Relaxed structures: F-43m GaAs(110) on Pnma SrGd2O4(001)

3 cells of GaAs(110) on 2 of SrGd2O4(001), with [1-1-2] along [010]; the film is strained by +2.8% and −0.3% in the plane and −0.5% along its normal. The learned potential PET-MAD placed the film on the substrate, for up to three pairs of terminations. DFT then relaxed up to 6 Å on each side of the interface, with the rest of the substrate held and the rest of the film rigid, and the same atoms of each slab alone.

The interface (36 As, 36 Ga, 32 Gd, 64 O and 16 Sr atoms), relaxed in r2SCAN+rVV10:
184
Lattice="6.9009 0 0 0 10.0542 0 0 0 60.48" pbc="T T F"
O 0.864 5.298 7.037
O 4.314 5.298 7.037
O 2.588 2.175 7.665
O 6.039 2.175 7.665
Sr 0.863 7.497 7.796
Sr 4.314 7.497 7.796
Gd 2.589 4.376 7.962
Gd 6.039 4.376 7.962
Gd 0.863 0.983 8.162
Gd 4.314 0.983 8.162
O 2.588 9.358 8.258
O 6.038 9.358 8.258
O 2.588 6.479 9.279
O 6.039 6.479 9.279
O 0.862 3.813 9.646
O 4.312 3.813 9.646
O 0.863 0.709 10.297
O 4.313 0.709 10.297
Gd 0.862 5.779 10.727
Gd 4.313 5.779 10.727
Gd 2.588 9.222 10.683
Gd 6.038 9.222 10.683
Sr 2.587 2.591 11.063
Sr 6.037 2.591 11.063
O 0.863 7.955 11.49
O 4.313 7.955 11.49
O 2.588 5.135 11.928
O 6.038 5.135 11.928
O 2.588 0.107 12.725
O 6.038 0.107 12.725
O 0.863 2.873 13.171
O 4.313 2.873 13.171
Sr 2.588 7.541 13.531
Sr 6.038 7.541 13.531
Gd 0.863 0.748 13.974
Gd 4.313 0.748 13.974
Gd 2.588 4.195 13.995
Gd 6.038 4.195 13.995
O 0.863 5.755 14.371
O 4.313 5.755 14.371
O 0.863 8.743 15.105
O 4.313 8.743 15.105
O 2.588 1.311 15.538
O 6.038 1.311 15.538
O 2.588 4.299 16.273
O 6.038 4.299 16.273
Gd 0.863 5.859 16.648
Gd 4.313 5.859 16.648
Gd 2.588 9.307 16.67
Gd 6.038 9.307 16.67
Sr 0.863 2.513 17.112
Sr 4.313 2.513 17.112
O 2.588 7.181 17.473
O 6.038 7.181 17.473
O 0.863 9.947 17.918
O 4.313 9.947 17.918
O 0.863 4.92 18.715
O 4.313 4.92 18.715
O 2.588 2.154 19.161
O 6.038 2.154 19.161
Sr 0.863 7.54 19.522
Sr 4.313 7.54 19.522
Gd 0.863 0.832 19.986
Gd 4.313 0.832 19.986
Gd 2.588 4.28 19.964
Gd 6.038 4.28 19.964
O 2.588 9.326 20.361
O 6.038 9.326 20.361
O 2.588 6.338 21.096
O 6.038 6.338 21.096
O 0.863 3.716 21.528
O 4.313 3.716 21.528
O 0.863 0.728 22.263
O 4.313 0.728 22.263
Gd 2.588 9.222 22.638
Gd 6.038 9.222 22.638
Gd 0.863 5.775 22.66
Gd 4.313 5.775 22.66
Sr 2.588 2.514 23.102
Sr 6.038 2.514 23.102
O 0.863 7.9 23.463
O 4.313 7.9 23.463
O 2.588 5.135 23.908
O 6.038 5.135 23.908
O 2.588 0.067 24.724
O 6.023 0.129 24.679
O 4.297 2.88 25.124
O 0.888 2.876 25.174
Sr 6.043 7.56 25.516
Sr 2.588 7.527 25.689
Gd 0.853 0.722 25.912
Gd 2.604 4.216 25.943
Gd 4.312 0.758 25.957
Gd 6.04 4.194 25.955
O 4.382 5.782 26.348
O 0.829 5.739 26.372
O 0.743 8.876 27.151
O 4.419 8.851 27.163
O 2.577 1.244 27.505
O 5.995 1.336 27.517
O 2.694 4.246 28.219
O 6.061 4.296 28.197
O 2.576 7.117 28.226
Gd 0.912 5.807 28.638
Gd 4.32 5.857 28.587
Gd 2.584 9.255 28.651
Gd 6.022 9.332 28.715
Sr 0.838 2.485 28.802
Sr 4.282 2.494 29.079
O 6.122 7.134 29.513
O 0.842 0.225 29.9
O 4.3 0.196 29.882
Ga 1.305 4.028 31.339
As 5.603 4.25 31.354
Ga 5.607 6.719 31.432
As 3.29 7.531 31.375
As 1.401 1.034 31.511
Ga 3.61 9.941 31.647
As 0.014 7.652 33.331
Ga 0.077 0.082 33.406
Ga 4.608 3.544 33.428
As 4.721 1.019 33.468
Ga 2.321 6.776 33.469
As 2.283 4.309 33.556
Ga 3.513 0.112 35.414
As 1.203 0.956 35.405
As 5.759 4.335 35.436
Ga 5.776 6.828 35.388
As 3.47 7.687 35.423
Ga 1.128 3.442 35.476
Ga 0.024 0.112 37.407
As 4.627 0.972 37.407
Ga 4.625 3.464 37.407
As 2.327 4.323 37.407
Ga 2.324 6.815 37.407
As 0.027 7.674 37.407
Ga 3.474 0.112 39.395
As 1.177 0.972 39.395
Ga 1.174 3.464 39.395
As 5.777 4.323 39.395
Ga 5.775 6.815 39.395
As 3.477 7.674 39.395
Ga 0.024 0.112 41.384
As 4.627 0.972 41.383
Ga 4.625 3.464 41.384
As 2.327 4.323 41.383
Ga 2.324 6.815 41.384
As 0.027 7.674 41.383
Ga 3.474 0.112 43.372
As 1.177 0.972 43.371
Ga 1.174 3.464 43.372
As 5.777 4.323 43.371
Ga 5.775 6.815 43.372
As 3.477 7.674 43.371
Ga 0.024 0.112 45.36
As 4.627 0.972 45.36
Ga 4.625 3.464 45.36
As 2.327 4.323 45.36
Ga 2.324 6.815 45.36
As 0.027 7.674 45.36
Ga 3.474 0.112 47.348
As 1.177 0.972 47.348
Ga 1.174 3.464 47.348
As 5.777 4.323 47.348
Ga 5.775 6.815 47.348
As 3.477 7.674 47.348
Ga 0.013 0.103 49.321
As 4.607 0.959 49.348
Ga 4.614 3.455 49.321
As 2.306 4.311 49.348
Ga 2.313 6.806 49.321
As 0.006 7.662 49.348
As 1.183 0.985 51.311
As 5.783 4.337 51.311
As 3.483 7.688 51.311
Ga 3.482 0.124 51.401
Ga 1.181 3.476 51.401
Ga 5.782 6.827 51.401
Ga 4.287 3.236 52.87
Ga 1.987 6.587 52.87
Ga 6.587 9.939 52.87
As 4.471 0.887 53.535
As 2.171 4.238 53.535
As 6.772 7.589 53.535

The strained slab of F-43m GaAs(110) alone (36 As and 36 Ga atoms), relaxed in r2SCAN+rVV10:
72
Lattice="6.9009 0 0 0 10.0542 0 0 0 35.84" pbc="T T F"
As 1.076 0.833 6.773
As 5.676 4.184 6.772
As 3.376 7.536 6.773
Ga 0.888 3.181 7.435
Ga 5.489 6.532 7.435
Ga 3.189 9.883 7.435
Ga 0.086 0.072 8.902
Ga 4.686 3.423 8.901
Ga 2.386 6.774 8.902
As 4.684 0.934 8.988
As 2.383 4.285 8.988
As 0.083 7.636 8.988
As 1.203 0.911 10.946
As 5.803 4.263 10.946
As 3.503 7.614 10.946
Ga 3.513 0.055 10.979
Ga 1.212 3.406 10.979
Ga 5.813 6.758 10.979
Ga 0.067 0.063 12.95
As 4.67 0.923 12.95
Ga 4.667 3.415 12.95
As 2.369 4.274 12.95
Ga 2.367 6.766 12.95
As 0.069 7.626 12.95
Ga 3.517 0.063 14.939
As 1.219 0.923 14.939
Ga 1.217 3.415 14.939
As 5.82 4.274 14.939
Ga 5.817 6.766 14.939
As 3.52 7.626 14.939
Ga 0.067 0.063 16.927
As 4.67 0.923 16.927
Ga 4.667 3.415 16.927
As 2.369 4.274 16.927
Ga 2.367 6.766 16.927
As 0.069 7.626 16.927
Ga 3.517 0.063 18.915
As 1.219 0.923 18.915
Ga 1.217 3.415 18.915
As 5.82 4.274 18.915
Ga 5.817 6.766 18.915
As 3.52 7.626 18.915
Ga 0.067 0.063 20.903
As 4.67 0.923 20.903
Ga 4.667 3.415 20.903
As 2.369 4.274 20.903
Ga 2.367 6.766 20.903
As 0.069 7.626 20.903
Ga 3.517 0.063 22.891
As 1.219 0.923 22.891
Ga 1.217 3.415 22.891
As 5.82 4.274 22.891
Ga 5.817 6.766 22.891
As 3.52 7.626 22.891
Ga 0.056 0.054 24.865
As 4.649 0.91 24.892
Ga 4.656 3.406 24.865
As 2.349 4.262 24.892
Ga 2.356 6.757 24.865
As 0.049 7.613 24.892
Ga 3.524 0.076 26.945
As 1.225 0.936 26.854
Ga 1.224 3.427 26.945
As 5.826 4.288 26.854
Ga 5.824 6.778 26.945
As 3.525 7.639 26.854
Ga 4.329 3.187 28.413
Ga 2.029 6.538 28.413
Ga 6.63 9.89 28.413
As 4.514 0.838 29.079
As 2.214 4.189 29.079
As 6.814 7.541 29.079
